Relaxed structures from a DFT study of the reaction O-H* + Hf(NMe2)4 → O-Hf(NMe2)3* + HNMe2 (first ligand exchange) on AlN(10-10), with one OH on each top Al and one H on each top N

They can include metastable forms and reference structures, such as a clean host or a free molecule. Learned potentials proposed many of the starting structures, and made any amorphous part.

A slab (Al48C6H41HfN51O12), relaxed in r2SCAN+rVV10 with the first 66 atoms held:
159
Lattice="10.556 0 0 -4.6852 8.7729 0 0 0 32.5" pbc="T T F"
H 3.759 1.331 6
H 6.495 2.793 6.001
H -1.322 4.256 6
H 1.415 5.717 6.001
H 4.154 7.18 6
H -3.665 8.642 6.001
O 1.744 0.235 6.521
O 4.482 1.697 6.521
O 7.219 3.159 6.521
O -0.599 4.622 6.521
O 2.139 6.083 6.521
O 4.877 7.546 6.521
H 8.129 1.276 7.295
H 0.311 2.738 7.295
H 3.049 4.2 7.295
H 5.787 5.662 7.295
H -2.032 7.125 7.295
H 0.706 8.587 7.295
Al 1.382 0.71 8.15
N 8.305 0.917 8.241
Al 4.12 2.172 8.15
N 0.487 2.38 8.241
Al 6.857 3.634 8.15
N 3.225 3.842 8.241
Al -0.961 5.096 8.15
N 5.963 5.304 8.241
Al 1.777 6.558 8.15
N -1.856 6.766 8.241
Al 4.515 8.021 8.15
N 0.882 8.228 8.241
Al 6.636 0.75 9.088
N 3.014 0.944 9.072
Al -1.182 2.212 9.088
N 5.751 2.406 9.072
Al 1.556 3.675 9.088
N 8.489 3.868 9.072
Al 4.293 5.137 9.088
N 0.671 5.33 9.072
Al -3.525 6.599 9.088
N 3.409 6.792 9.072
Al -0.787 8.061 9.088
N -4.409 8.254 9.072
Al 0 -0.001 10.861
N 6.924 0.212 10.868
Al 2.738 1.462 10.861
N -0.894 1.675 10.868
Al 5.475 2.924 10.861
N 1.844 3.137 10.868
Al -2.343 4.386 10.861
N 4.582 4.599 10.868
Al 0.395 5.848 10.861
N -3.237 6.061 10.868
Al 3.133 7.31 10.861
N -0.499 7.523 10.868
Al 5.278 0.001 11.768
N 1.645 0.212 11.762
Al 8.015 1.463 11.768
N 4.383 1.675 11.762
Al 0.197 2.925 11.768
N 7.121 3.137 11.762
Al 2.935 4.387 11.768
N -0.697 4.599 11.762
Al 5.673 5.849 11.768
N 2.041 6.061 11.762
Al -2.145 7.311 11.768
N 4.778 7.523 11.762
N -1.869 6.791 13.55
Al 1.369 0.733 13.552
N 8.288 0.942 13.561
Al 4.108 2.194 13.554
N 0.478 2.408 13.556
Al 6.844 3.653 13.554
N 3.214 3.868 13.558
Al -0.973 5.118 13.551
N 5.948 5.326 13.554
Al 1.764 6.579 13.553
Al 4.5 8.042 13.554
N 0.871 8.255 13.558
Al -1.17 2.194 14.45
Al 7.04 6.578 14.444
Al -0.779 8.044 14.446
Al 6.644 0.726 14.474
N 3.013 0.947 14.456
N 5.754 2.403 14.46
Al 1.571 3.655 14.462
N -2.064 3.868 14.451
Al 4.305 5.117 14.459
N 0.674 5.327 14.454
N 3.408 6.792 14.457
N -4.406 8.253 14.451
Al 10.543 0.022 16.231
Al 2.733 1.485 16.241
N -0.886 1.679 16.227
Al 5.469 2.938 16.242
Al -2.351 4.404 16.232
N 4.587 4.597 16.246
Al 0.382 5.873 16.231
N 7.316 6.057 16.225
Al 3.119 7.33 16.241
N -0.513 7.517 16.219
N 6.912 0.206 16.273
N 1.853 3.143 16.258
N 1.658 0.192 17.085
N 4.4 1.648 17.092
N 7.143 3.107 17.083
N -0.682 4.578 17.086
N 2.048 6.036 17.088
Al -2.14 7.295 17.12
N 4.793 7.494 17.077
Al 8.039 1.435 17.172
Al 0.205 2.908 17.153
Al 2.958 4.377 17.177
Al 5.688 5.833 17.151
Al 0.581 8.73 17.201
H 4.222 1.987 18.044
H 6.975 3.45 18.035
H -0.836 4.908 18.047
H 1.852 6.392 18.032
H 4.6 7.859 18.019
H 1.5 0.5 18.052
O 8.37 0.889 18.773
O 0.405 2.339 18.78
O 3.439 3.978 18.797
O 6.13 5.392 18.78
O -1.97 6.725 18.773
O 0.604 8.102 18.791
H -2.768 6.241 19.063
H 9.14 1.283 19.2
H 5.425 5.037 19.335
H 0.469 2.912 19.547
H 2.829 3.792 19.513
Hf -0.433 7.496 20.348
H 0.642 0.282 20.352
H -1.345 3.599 20.426
H 7.12 0.192 20.617
H -2.393 5.003 20.622
H -3.635 7.35 20.606
N -0.33 5.444 20.792
H 2.32 2.004 20.93
N -2.03 8.69 20.926
H 1.122 3.896 20.992
C -1.459 4.555 20.969
C -3.439 8.363 20.964
H 1.708 5.544 21.299
C 0.846 4.884 21.417
C 2.87 1.231 21.496
H 3.93 1.494 21.486
C 6.853 0.027 21.66
N 0.896 8.124 21.763
H -1.607 4.288 22.028
H -3.839 8.425 21.989
H 2.975 8.218 22.137
H 6.833 1.005 22.17
H 2.515 1.295 22.537
H 0.708 4.699 22.495
C 0.526 7.899 23.145
H -0.435 7.376 23.215
H 5.11 0.071 23.701
H 1.275 7.289 23.674

A slab (Al48C6H41HfN51O12), relaxed in r2SCAN+rVV10 with the first 66 atoms held:
159
Lattice="10.556 0 0 -4.6852 8.7729 0 0 0 32.5" pbc="T T F"
H 3.759 1.331 6
H 6.495 2.793 6.001
H -1.322 4.256 6
H 1.415 5.717 6.001
H 4.154 7.18 6
H -3.665 8.642 6.001
O 1.744 0.235 6.521
O 4.482 1.697 6.521
O 7.219 3.159 6.521
O -0.599 4.622 6.521
O 2.139 6.083 6.521
O 4.877 7.546 6.521
H 8.129 1.276 7.295
H 0.311 2.738 7.295
H 3.049 4.2 7.295
H 5.787 5.662 7.295
H -2.032 7.125 7.295
H 0.706 8.587 7.295
Al 1.382 0.71 8.15
N 8.305 0.917 8.241
Al 4.12 2.172 8.15
N 0.487 2.38 8.241
Al 6.857 3.634 8.15
N 3.225 3.842 8.241
Al -0.961 5.096 8.15
N 5.963 5.304 8.241
Al 1.777 6.558 8.15
N -1.856 6.766 8.241
Al 4.515 8.021 8.15
N 0.882 8.228 8.241
Al 6.636 0.75 9.088
N 3.014 0.944 9.072
Al -1.182 2.212 9.088
N 5.751 2.406 9.072
Al 1.556 3.675 9.088
N 8.489 3.868 9.072
Al 4.293 5.137 9.088
N 0.671 5.33 9.072
Al -3.525 6.599 9.088
N 3.409 6.792 9.072
Al -0.787 8.061 9.088
N -4.409 8.254 9.072
Al 0 -0.001 10.861
N 6.924 0.212 10.868
Al 2.738 1.462 10.861
N -0.894 1.675 10.868
Al 5.475 2.924 10.861
N 1.844 3.137 10.868
Al -2.343 4.386 10.861
N 4.582 4.599 10.868
Al 0.395 5.848 10.861
N -3.237 6.061 10.868
Al 3.133 7.31 10.861
N -0.499 7.523 10.868
Al 5.278 0.001 11.768
N 1.645 0.212 11.762
Al 8.015 1.463 11.768
N 4.383 1.675 11.762
Al 0.197 2.925 11.768
N 7.121 3.137 11.762
Al 2.935 4.387 11.768
N -0.697 4.599 11.762
Al 5.673 5.849 11.768
N 2.041 6.061 11.762
Al -2.145 7.311 11.768
N 4.778 7.523 11.762
Al 1.369 0.734 13.552
N 8.288 0.942 13.561
Al 4.108 2.194 13.555
N 0.478 2.408 13.556
Al 6.844 3.653 13.554
N 3.215 3.868 13.558
Al -0.973 5.118 13.551
N 5.947 5.326 13.554
Al 1.764 6.58 13.553
N -1.869 6.791 13.55
Al 4.5 8.042 13.554
N 0.871 8.255 13.558
Al -1.17 2.194 14.45
Al 7.04 6.578 14.444
Al -0.779 8.044 14.446
Al 6.645 0.726 14.475
N 3.013 0.947 14.456
N 5.754 2.403 14.46
Al 1.571 3.655 14.46
N -2.065 3.868 14.451
Al 4.305 5.117 14.46
N 0.674 5.327 14.452
N 3.408 6.792 14.457
N -4.406 8.254 14.451
Al 10.543 0.022 16.231
Al 2.734 1.485 16.241
N -0.885 1.679 16.227
Al 5.469 2.937 16.243
Al -2.351 4.405 16.232
N 4.586 4.597 16.247
Al 0.382 5.873 16.229
N 7.314 6.058 16.225
Al 3.119 7.33 16.24
N -0.514 7.518 16.219
N 6.913 0.207 16.275
N 1.854 3.142 16.255
N 1.657 0.194 17.087
N 4.401 1.645 17.094
N 7.143 3.108 17.083
N -0.683 4.58 17.083
N 2.049 6.035 17.084
Al -2.141 7.295 17.118
N 4.792 7.495 17.077
Al 8.041 1.436 17.173
Al 0.206 2.911 17.151
Al 2.957 4.375 17.178
Al 5.687 5.832 17.151
Al 0.582 8.727 17.202
H 4.222 1.99 18.045
H 6.975 3.45 18.036
H -0.827 4.904 18.049
H 1.85 6.392 18.028
H 4.599 7.859 18.02
H 1.503 0.497 18.056
O 8.377 0.895 18.775
O 0.422 2.378 18.789
O 3.434 3.974 18.798
O 6.128 5.395 18.781
O -1.973 6.728 18.773
O 0.614 8.082 18.786
H -2.775 6.253 19.065
H 9.148 1.289 19.202
H 5.424 5.042 19.338
H 0.391 2.99 19.527
H 2.817 3.746 19.496
H 0.705 0.291 20.322
Hf -0.416 7.456 20.34
H -1.362 3.519 20.543
H 7.176 0.071 20.61
H -2.395 4.946 20.552
H -3.62 7.356 20.636
N -0.331 5.383 20.741
H 2.425 1.987 20.896
N -1.988 8.665 20.946
C -1.479 4.529 20.977
C -3.406 8.374 20.965
H 1.059 3.8 21.088
H 1.717 5.444 21.233
C 0.83 4.834 21.415
C 2.939 1.212 21.491
H 4.006 1.443 21.499
C 2.23 8.664 21.652
N 0.93 8.044 21.757
H -3.822 8.477 21.98
H -1.664 4.373 22.052
H 3.017 8.037 22.105
H 6.944 0.857 22.185
H 2.563 1.31 22.523
H 0.692 4.762 22.506
C 0.559 7.825 23.14
H -0.425 7.347 23.213
H 1.281 7.177 23.661
H 0.506 8.77 23.701

A slab (Al48C6H41HfN51O12), relaxed in r2SCAN+rVV10 with the first 66 atoms held:
159
Lattice="10.556 0 0 -4.6852 8.7729 0 0 0 32.5" pbc="T T F"
H 3.759 1.331 6
H 6.495 2.793 6.001
H -1.322 4.256 6
H 1.415 5.717 6.001
H 4.154 7.18 6
H -3.665 8.642 6.001
O 1.744 0.235 6.521
O 4.482 1.697 6.521
O 7.219 3.159 6.521
O -0.599 4.622 6.521
O 2.139 6.083 6.521
O 4.877 7.546 6.521
H 8.129 1.276 7.295
H 0.311 2.738 7.295
H 3.048 4.2 7.295
H 5.787 5.662 7.295
H -2.032 7.125 7.295
H 0.706 8.587 7.295
Al 1.382 0.71 8.15
N 8.305 0.917 8.241
Al 4.12 2.172 8.15
N 0.487 2.38 8.241
Al 6.857 3.634 8.15
N 3.225 3.842 8.241
Al -0.961 5.096 8.15
N 5.963 5.304 8.241
Al 1.777 6.558 8.15
N -1.856 6.766 8.241
Al 4.515 8.02 8.15
N 0.882 8.228 8.241
Al 6.636 0.75 9.088
N 3.014 0.944 9.072
Al -1.182 2.212 9.088
N 5.751 2.406 9.072
Al 1.556 3.675 9.088
N 8.489 3.868 9.072
Al 4.293 5.137 9.088
N 0.671 5.33 9.072
Al -3.525 6.599 9.088
N 3.409 6.792 9.072
Al -0.787 8.061 9.088
N -4.409 8.254 9.072
N 6.924 0.212 10.868
Al 2.738 1.462 10.861
N -0.894 1.675 10.868
Al 5.475 2.924 10.861
N 1.844 3.137 10.868
Al -2.343 4.386 10.861
N 4.582 4.599 10.868
Al 0.395 5.848 10.861
N -3.237 6.061 10.868
Al 3.133 7.31 10.861
N -0.499 7.523 10.868
Al -4.685 8.772 10.861
Al 5.278 0 11.768
N 1.645 0.212 11.762
Al 8.015 1.463 11.768
N 4.383 1.674 11.762
Al 0.197 2.925 11.768
N 7.121 3.137 11.762
Al 2.935 4.387 11.768
N -0.697 4.599 11.762
Al 5.673 5.849 11.768
N 2.041 6.061 11.762
Al -2.145 7.311 11.768
N 4.778 7.523 11.762
Al 1.366 0.73 13.552
N 8.295 0.943 13.555
Al 4.105 2.194 13.551
N 0.472 2.405 13.558
Al 6.844 3.657 13.552
N 3.211 3.867 13.558
Al -0.973 5.117 13.554
N 5.952 5.333 13.559
Al 1.764 6.579 13.552
N -1.869 6.79 13.557
Al 4.502 8.041 13.555
N 0.872 8.254 13.551
Al 6.649 0.73 14.448
N 3.012 0.943 14.449
N 5.753 2.404 14.449
Al -0.776 8.043 14.446
Al 9.384 2.193 14.459
Al 1.565 3.653 14.46
N -2.066 3.868 14.457
Al 4.305 5.119 14.456
N 0.674 5.328 14.453
Al -3.511 6.58 14.468
N 3.408 6.792 14.457
N 6.147 8.253 14.458
Al -0.008 0.018 16.24
N 6.927 0.211 16.233
Al 2.72 1.479 16.23
N 9.656 1.671 16.247
Al 5.462 2.948 16.226
N 1.833 3.131 16.25
Al -2.353 4.41 16.238
N 4.583 4.603 16.239
Al 0.389 5.868 16.233
Al 3.121 7.324 16.241
N -0.486 7.526 16.222
N -3.231 6.067 16.263
N 1.662 0.183 17.087
N 4.394 1.65 17.063
N 7.132 3.113 17.079
N -0.682 4.576 17.08
N 2.055 6.029 17.096
N 4.792 7.499 17.087
Al 0.596 8.762 17.12
Al 8.018 1.441 17.156
Al 0.197 2.9 17.174
Al 2.948 4.354 17.164
Al 5.681 5.827 17.171
Al -2.106 7.291 17.188
H 1.475 0.532 18.035
H 4.198 1.983 18.016
H 6.928 3.446 18.029
H -0.859 4.938 18.025
H 4.59 7.831 18.037
H 1.86 6.31 18.066
O 8.134 0.853 18.792
O 0.298 2.299 18.797
O 3.177 3.747 18.768
O 5.809 5.231 18.795
O -1.672 6.857 18.784
O 0.899 8.323 18.792
H 1.726 8.722 19.117
H 8.822 1.242 19.345
H 3.89 4.15 19.278
H 0.908 2.71 19.418
H 6.388 5.635 19.446
H 3.195 6.058 20.211
H -2.458 4.923 20.429
Hf -0.568 7.351 20.357
H 4.987 2.289 20.5
H 2.609 7.688 20.56
H 2.523 1.984 20.703
N 1.124 6.182 20.695
H 1.73 4.165 20.801
C 2.491 6.638 20.834
N 3.983 0.501 21.06
H 6.035 0.979 21.073
H -0.002 4.44 21.079
H 1.887 0.393 21.183
C 5.059 1.451 21.217
C 2.699 1.108 21.346
C 0.996 4.849 21.255
C -2.588 5.255 21.465
H 6.887 5.39 21.649
N -1.837 6.461 21.715
H 2.844 6.541 21.873
H -2.27 4.422 22.114
H 5.063 1.895 22.224
H 1.17 4.833 22.343
H 2.631 1.454 22.39
C -1.968 6.865 23.099
H -1.395 7.775 23.289
H -3.018 7.065 23.367
H -1.605 6.086 23.788

A slab (Al48C6H41HfN51O12), relaxed in r2SCAN+rVV10 with the first 66 atoms held:
159
Lattice="10.556 0 0 -4.6852 8.7729 0 0 0 32.5" pbc="T T F"
H 3.759 1.331 6
H 6.495 2.793 6.001
H -1.322 4.256 6
H 1.415 5.717 6.001
H 4.154 7.18 6
H -3.665 8.642 6.001
O 1.744 0.235 6.521
O 4.482 1.697 6.521
O 7.219 3.159 6.521
O -0.599 4.622 6.521
O 2.139 6.083 6.521
O 4.877 7.546 6.521
H 8.129 1.276 7.295
H 0.311 2.738 7.295
H 3.049 4.2 7.295
H 5.787 5.662 7.295
H -2.032 7.125 7.295
H 0.706 8.587 7.295
Al 1.382 0.71 8.15
N 8.305 0.917 8.241
Al 4.12 2.172 8.15
N 0.487 2.38 8.241
Al 6.857 3.634 8.15
N 3.225 3.842 8.241
Al -0.961 5.096 8.15
N 5.963 5.304 8.241
Al 1.777 6.558 8.15
N -1.856 6.766 8.241
Al 4.515 8.021 8.15
N 0.882 8.228 8.241
Al 6.636 0.75 9.088
N 3.014 0.944 9.072
Al -1.182 2.212 9.088
N 5.751 2.406 9.072
Al 1.556 3.675 9.088
N 8.489 3.868 9.072
Al 4.293 5.137 9.088
N 0.671 5.33 9.072
Al -3.525 6.599 9.088
N 3.409 6.792 9.072
Al -0.787 8.061 9.088
N -4.409 8.254 9.072
Al 0 -0.001 10.861
N 6.924 0.212 10.868
Al 2.738 1.462 10.861
N -0.894 1.675 10.868
Al 5.475 2.924 10.861
N 1.844 3.137 10.868
Al -2.343 4.386 10.861
N 4.582 4.599 10.868
Al 0.395 5.848 10.861
N -3.237 6.061 10.868
Al 3.133 7.31 10.861
N -0.499 7.523 10.868
Al 5.278 0.001 11.768
N 1.645 0.212 11.762
Al 8.015 1.463 11.768
N 4.383 1.675 11.762
Al 0.197 2.925 11.768
N 7.121 3.137 11.762
Al 2.935 4.387 11.768
N -0.697 4.599 11.762
Al 5.673 5.849 11.768
N 2.041 6.061 11.762
Al -2.145 7.311 11.768
N 4.778 7.523 11.762
Al 1.368 0.731 13.55
N 8.293 0.943 13.556
Al 4.107 2.192 13.552
N 0.476 2.406 13.554
Al 6.844 3.657 13.551
N 3.213 3.868 13.557
Al -0.974 5.118 13.553
N 5.947 5.329 13.557
Al 1.764 6.582 13.553
N -1.868 6.791 13.559
Al 4.501 8.042 13.553
N 0.87 8.255 13.562
N 3.015 0.94 14.449
N -4.408 8.253 14.449
Al 6.651 0.733 14.462
Al -1.17 2.193 14.454
N 5.754 2.407 14.451
Al 1.565 3.656 14.454
N -2.066 3.867 14.451
Al 4.302 5.118 14.459
N 0.672 5.332 14.455
Al 7.041 6.578 14.456
N 3.408 6.792 14.458
Al -0.776 8.039 14.464
Al -0.007 0.022 16.228
Al 2.723 1.48 16.224
N -0.888 1.676 16.234
Al 5.466 2.946 16.228
N 1.841 3.137 16.236
Al 8.202 4.405 16.231
N 4.577 4.6 16.249
Al 0.383 5.867 16.237
N 7.31 6.057 16.241
Al 3.12 7.335 16.239
N 6.931 0.22 16.252
N -0.5 7.521 16.258
N 1.663 0.182 17.08
N 4.392 1.656 17.063
N 7.133 3.11 17.083
N -0.685 4.571 17.08
N 2.054 6.035 17.094
N 4.791 7.505 17.081
Al 8.046 1.446 17.182
Al 0.211 2.903 17.163
Al 2.944 4.356 17.164
Al 5.68 5.833 17.164
Al -2.136 7.278 17.181
Al 0.604 8.763 17.167
H 1.478 0.554 18.019
H 4.201 2.012 18.006
H 6.956 3.473 18.027
H -0.871 4.931 18.024
H 1.869 6.369 18.046
H 4.626 7.868 18.028
O 8.54 1.036 18.789
O 0.597 2.432 18.792
O 3.267 3.824 18.791
O 5.998 5.362 18.808
O -1.889 6.713 18.8
O 0.871 8.356 18.809
H -0.145 2.013 19.249
H 2.516 3.413 19.242
H -2.656 6.316 19.232
H 5.269 4.98 19.309
H 7.927 1.034 19.558
H 2.436 0.022 20.091
H 5.605 2.573 20.057
H 3.383 7.323 20.176
H 7.243 3.213 20.281
H 3.144 5.587 20.458
Hf 0.932 8.486 20.733
C 6.447 2.62 20.758
C 3.13 6.574 20.941
C 2.509 0.372 21.121
N 6.91 1.288 21.113
H 2.208 1.43 21.16
N 1.843 6.874 21.549
N 3.852 0.175 21.615
H 8.876 1.882 21.626
H 6.104 3.189 21.635
H 3.944 6.601 21.682
H -2.91 8.575 21.712
C 8.014 1.345 22.052
H 1.397 4.896 22.142
H 8.342 0.339 22.316
C 1.474 5.911 22.559
C 3.993 0.584 23.001
H 7.735 1.868 22.979
H 0.506 6.168 22.994
H 3.734 1.644 23.147
H 5.027 0.451 23.347
H 2.215 5.874 23.372
H -1.335 8.763 23.666
